Relaxed surfaces of NiMn3Mg4O8 (C222)

Miller indices refer to the conventional cell with roughly a = 8.6 Å, b = 6.1 Å, c = 6.1 Å. A slab's termination, or an adsorbate's site, needn't be the most stable one. Unless it was free, the lattice is the bulk crystal's, which may come from another functional.

A (011) slab (24 Mg, 18 Mn, 6 Ni and 48 O atoms), relaxed in r2SCAN with the first 32 atoms held:
96
Lattice="8.564 0 0 -0.0259 8.5996 0 0 0 25.1245" pbc="T T F"
O 4.29 0.095 11.442
Mg 2.16 0.019 11.496
Ni 6.427 0.019 11.481
O 0.014 0.103 11.542
O 2.143 2.105 11.477
Mg 4.296 2.168 11.468
O 6.424 2.157 11.484
Mg 8.548 2.171 11.498
O 4.334 4.236 11.491
O 8.516 4.243 11.486
Mn 2.153 4.319 11.502
Mg 6.423 4.319 11.491
Mn 4.264 6.447 11.471
O 2.121 6.534 11.485
O 6.41 6.481 11.484
Mn 8.538 6.491 11.478
Mg 0.016 0.026 13.632
Mn 4.31 0.026 13.643
O 0.003 2.188 13.625
Mn 2.131 2.197 13.619
O 4.278 2.24 13.626
Mn 6.421 2.154 13.612
Ni -0.006 4.326 13.622
Mg 4.291 4.326 13.637
O 6.421 4.402 13.583
O 4.274 6.411 13.618
O -0.009 6.463 13.625
Mg 2.115 6.477 13.639
Mg 6.427 6.474 13.609
O 2.083 8.549 13.627
O 6.465 8.542 13.632
O 2.145 4.409 13.683
Mn -0.009 6.461 7.146
O 0.012 0.069 7.201
Mg 0.016 2.146 7.247
O 2.14 2.146 7.183
O 6.42 2.111 7.151
O 0.038 4.246 7.226
O 4.236 4.249 7.225
Mn 6.42 4.295 7.207
O 2.124 6.464 7.223
Mn 4.241 6.492 7.167
O 6.399 6.518 7.207
Ni 2.148 0.038 7.312
Mg 6.424 0.025 7.269
O 4.277 0.071 7.266
Mg 4.261 2.146 7.267
Mg 2.143 4.298 7.276
Mn 2.134 2.141 9.327
Mn 6.409 2.194 9.326
Mg -0.005 4.324 9.343
Ni 4.276 4.321 9.337
O 2.133 4.381 9.325
O -0.016 6.403 9.323
Mg 2.139 6.456 9.328
O 4.267 6.451 9.331
Mg 6.391 6.459 9.341
Mg 4.297 0.001 9.354
O -0.007 2.229 9.357
O 4.279 2.171 9.354
O 6.419 4.391 9.388
O 2.183 8.53 9.379
O 6.353 8.543 9.359
Mn -0.017 8.599 9.37
O 0.015 0.104 15.733
O 4.234 4.255 15.745
Ni 2.145 0.04 15.77
Mg 6.455 0.044 15.79
O 4.301 0.112 15.801
O 6.43 2.124 15.774
Mg 0.021 2.175 15.766
O 2.146 2.172 15.782
Mg 4.271 2.18 15.781
O 0.061 4.254 15.76
Mg 2.143 4.318 15.766
Mn 6.449 4.323 15.779
Mn -0.012 6.469 15.767
O 2.134 6.49 15.755
Mn 4.263 6.508 15.761
O 6.411 6.548 15.754
Mg 4.298 0.027 17.848
Ni 4.27 4.364 17.804
Mg 2.158 6.473 17.838
Mn 0.035 0.036 17.932
O 0.001 2.247 17.904
Mn 2.158 2.193 17.94
O 4.287 2.2 17.888
Mn 6.405 2.226 17.945
Mg 0.02 4.351 17.859
O 2.154 4.391 17.854
O 6.42 4.405 17.93
O 4.274 6.477 17.935
Mg 6.396 6.48 17.867
O 2.178 8.578 17.891
O 6.379 8.58 17.896
O 0.002 6.439 17.952

A (201) slab (24 Mg, 18 Mn, 6 Ni and 48 O atoms), relaxed in r2SCAN:
96
Lattice="6.0598 0 0 0 14.8172 0 0 0 26.4354" pbc="T T F"
O 4.469 5.829 7.335
Mg 5.921 4.822 8.074
O 0.003 0.946 8.189
Ni 3.134 4.83 8.167
O 2.823 8.498 8.233
Mg 4.316 7.28 8.64
O 1.469 3.843 8.83
Mn 1.442 7.498 8.902
Mn 4.634 14.769 8.86
O 4.554 3.617 8.957
Mg 1.432 14.71 8.963
O 4.794 10.887 9.08
Mg 0.045 2.398 9.549
O 0.047 6.276 9.633
Mg 3.24 9.822 9.575
O 3.102 13.746 9.635
Mn 3.073 2.466 9.727
O 2.962 6.147 9.786
Mn 0.035 9.819 9.798
O 0.063 13.566 9.854
Mg 4.577 12.333 10.407
O 1.588 1.224 10.523
Mg 1.492 4.948 10.581
Mn 4.537 4.95 10.629
O 4.541 8.519 10.578
Mn 1.492 12.348 10.584
O 4.604 1.241 10.697
O 1.449 8.681 10.69
O 2.953 11.109 11.266
Ni 3.076 0.013 11.447
O 0.011 3.701 11.419
Mg 0.01 0.004 11.496
O 3.028 3.73 11.531
Mg 3.019 7.415 11.466
Ni 6.015 7.395 11.473
O 0.025 11.112 11.564
O 4.588 13.541 12.245
Mg 4.575 2.462 12.348
O 1.534 6.17 12.281
Mn 4.502 9.905 12.345
Mn 1.501 2.49 12.36
O 4.516 6.226 12.39
Mg 1.498 9.871 12.358
O 1.511 13.642 12.361
O 0.023 1.237 13.211
O 3.053 1.243 13.224
Mg 3.033 4.941 13.234
O 3 8.668 13.182
Mg 0.004 12.357 13.201
Mn 3.08 12.365 13.18
Mn 0.05 4.932 13.254
O 6.03 8.629 13.253
O 1.486 11.072 14.045
Mg 1.545 0.018 14.087
O 4.541 3.655 14.074
Mn 1.472 7.392 14.09
Mg 4.527 7.427 14.077
Mn 4.531 14.807 14.074
O 1.558 3.757 14.191
O 4.565 11.128 14.154
Mg 3.04 2.476 14.939
O 3.055 6.186 14.871
O 6.058 13.567 14.904
Ni 0.046 2.467 14.988
Ni 2.986 9.902 14.962
Mg 6.049 9.882 14.969
O 3.041 13.596 15.016
O 5.983 6.189 15.169
O 1.574 1.239 15.738
O 4.479 8.616 15.746
Mn 1.507 12.347 15.806
O 4.618 1.256 15.913
Mn 4.522 4.95 15.851
O 1.511 8.778 15.857
Mg 4.522 12.35 15.854
Mg 1.547 4.964 16.028
O 3.093 3.731 16.581
Mn 3.065 7.478 16.637
O 5.992 11.15 16.649
Mn 0.043 0.014 16.707
O 0.072 3.551 16.8
O 3.077 11.021 16.803
Mg 3.075 0.082 16.886
Mg 0.21 7.475 16.86
O 1.764 6.41 17.355
Mg 4.462 2.587 17.472
Mn 4.473 9.799 17.534
O 1.524 13.68 17.478
Mn 1.604 2.528 17.575
O 4.499 13.454 17.605
Mg 1.287 10.017 17.794
O 3.032 1.534 18.246
O 5.854 8.799 18.202
Ni 0.104 12.467 18.268
Mg 2.891 12.475 18.361
O 1.439 11.468 19.1

A (100) slab (16 Mg, 12 Mn, 4 Ni and 32 O atoms), relaxed in r2SCAN with the first 32 atoms held:
64
Lattice="6.0515 0 0 0 6.0598 0 0 0 29.5171" pbc="T T F"
Mg 1.501 1.511 11.523
Mn 4.553 1.499 11.546
O 0.009 3.027 11.512
Mn 1.516 4.529 11.503
Mg 4.569 4.541 11.526
O 0.009 6.057 11.537
O 3.029 6.053 11.46
O 3.041 3.023 11.589
O 1.495 1.558 13.591
O 4.588 4.513 13.598
Mn 3.044 0.023 13.674
Mg 0.018 3.036 13.674
Mg 3.044 3.044 13.674
Ni 0.018 6.053 13.674
O 4.593 1.558 13.758
O 1.501 4.513 13.75
Mn 1.535 1.499 15.803
Mg 4.588 1.511 15.826
O 0.028 3.027 15.836
O 3.047 3.023 15.76
Mg 1.519 4.541 15.823
Mn 4.572 4.529 15.846
O 0.027 6.057 15.812
O 3.059 6.053 15.889
O 4.606 1.484 17.898
O 1.514 4.588 17.891
Mg 0.037 0.006 17.974
Mg 3.062 0.014 17.974
Ni 0.037 3.023 17.974
Mn 3.062 3.053 17.974
O 1.519 1.484 18.05
O 4.611 4.588 18.057
O 6.049 0 7.229
Mn 1.502 1.506 7.209
O 3.014 3.021 7.17
Mn 4.53 4.535 7.23
Mg 4.543 1.51 7.283
O 6.04 3.032 7.257
Mg 1.495 4.542 7.28
O 3.026 6.053 7.274
O 4.568 1.481 9.32
O 1.481 4.59 9.312
Mg 0 0.005 9.369
Mg 3.028 0.013 9.372
O 1.485 1.483 9.436
Ni 0 3.023 9.372
Mn 3.03 3.054 9.376
O 4.573 4.587 9.443
O 0.043 0 20.121
Mg 1.546 1.509 20.127
O 0.044 3.026 20.106
Mn 1.558 4.527 20.108
Mg 4.597 4.54 20.128
O 3.065 6.053 20.068
Mn 4.587 1.496 20.163
O 3.078 3.019 20.17
Ni 0.051 0.005 22.186
O 1.538 1.542 22.21
Mg 0.053 3.039 22.233
Mg 3.069 3.041 22.227
O 4.611 4.526 22.21
Mn 3.079 0.01 22.303
O 4.617 1.555 22.342
O 1.539 4.517 22.333

A (021) slab (32 Mg, 24 Mn, 8 Ni and 64 O atoms), relaxed in r2SCAN with the first 48 atoms held:
128
Lattice="8.5997 0 0 0.0516 13.5352 0 0 0 24.5428" pbc="T T F"
Mn 2.16 4.731 10.538
O 4.408 4.716 10.513
Mg 6.48 4.712 10.542
O 0.134 11.483 10.513
Mg 2.206 11.479 10.542
Mn 6.486 11.499 10.538
O 8.549 4.678 10.578
O 4.275 11.446 10.578
Mg 0.026 2.695 11.238
O 2.188 2.699 11.23
Ni 4.326 2.701 11.226
O 6.463 2.699 11.23
Ni 0.052 9.469 11.226
O 2.189 9.467 11.23
Mg 4.351 9.463 11.238
O 6.513 9.467 11.23
Mn 2.191 0.679 11.898
Mg 6.471 0.688 11.916
O 8.543 0.709 11.896
Mn 6.517 7.447 11.898
Mg 2.197 7.456 11.916
O 4.269 7.476 11.896
O 4.403 0.68 11.964
O 0.129 7.447 11.964
Mg 0.039 5.397 12.6
O 2.124 5.402 12.579
Mn 4.339 5.393 12.608
O 6.553 5.412 12.584
Mn 0.065 12.161 12.608
O 2.279 12.179 12.584
Mg 4.364 12.165 12.6
O 6.45 12.169 12.579
O 0.108 3.359 13.223
Mn 6.46 3.375 13.248
Mn 2.186 10.143 13.248
O 4.434 10.127 13.223
O 4.249 3.322 13.287
Mg 2.18 3.355 13.251
Mg 6.506 10.123 13.251
O 8.574 10.089 13.287
Ni 0.026 1.345 13.936
O 2.164 1.343 13.939
Mg 4.326 1.339 13.948
O 6.488 1.343 13.94
Mg 0.052 8.106 13.948
O 2.214 8.11 13.94
Ni 4.351 8.112 13.936
O 6.489 8.11 13.939
O 6.46 1.092 7.12
O 2.186 7.859 7.12
O 2.168 1.136 7.159
Mg 4.323 1.061 7.247
Mn 8.603 1.121 7.177
Mg 0.049 7.829 7.247
Mn 4.329 7.889 7.177
O 6.493 7.904 7.159
Mn 6.464 5.994 7.807
Mn 2.19 12.761 7.807
O 0.118 5.978 7.89
Mg 2.183 6.012 7.935
O 4.247 5.988 7.94
O 4.444 12.746 7.89
Mg 6.509 12.779 7.935
O 8.573 12.756 7.94
O 2.165 4.071 8.536
O 6.49 10.839 8.536
Ni 0.07 4.104 8.613
Mg 4.317 4.101 8.612
O 6.479 4.112 8.555
Mg 0.043 10.869 8.612
O 2.205 10.88 8.555
Ni 4.396 10.871 8.613
Mg 2.161 2.064 9.036
O 4.255 2.099 9.001
Mn 6.516 2.079 8.99
Mn 2.242 8.846 8.99
Mg 6.486 8.832 9.036
O 8.581 8.867 9.001
O 0.097 2.053 9.168
O 4.422 8.821 9.168
Mg 0.017 0.002 9.907
O 2.112 -0.001 9.877
Mn 4.305 0.015 9.926
O 6.515 0.018 9.912
Mn 0.031 6.783 9.926
O 2.241 6.786 9.912
Mg 4.343 6.769 9.907
O 6.438 6.766 9.877
Mn 2.225 6.075 14.584
O 4.42 6.069 14.629
Mg 6.496 6.09 14.594
O 8.579 6.104 14.57
O 0.145 12.837 14.629
Mn 6.551 12.842 14.584
Mg 2.222 12.857 14.594
O 4.305 12.872 14.57
O 6.436 4.018 15.419
O 2.162 10.786 15.419
Mn 0.024 3.992 15.482
O 2.262 4.023 15.455
Mg 4.363 3.998 15.503
Mg 0.089 10.765 15.503
Mn 4.349 10.759 15.482
O 6.587 10.791 15.455
O 8.568 1.942 15.934
O 4.393 1.971 15.899
Mg 6.471 1.954 15.89
O 0.119 8.739 15.899
Mg 2.197 8.722 15.89
O 4.294 8.71 15.934
Mn 2.186 1.992 15.964
Mn 6.512 8.76 15.964
Mg 0.032 0.037 16.549
Ni 4.348 0.043 16.515
Ni 0.074 6.811 16.515
Mg 4.357 6.805 16.549
O 2.171 0.062 16.562
O 6.49 0.09 16.629
O 6.497 6.83 16.562
O 2.216 6.857 16.629
Mg 2.207 5.016 17.259
O 4.359 4.969 17.327
O 0.085 11.736 17.327
Mg 6.532 11.783 17.259
O 0.062 5.001 17.354
Mn 6.52 4.97 17.356
Mn 2.246 11.738 17.356
O 4.387 11.769 17.354
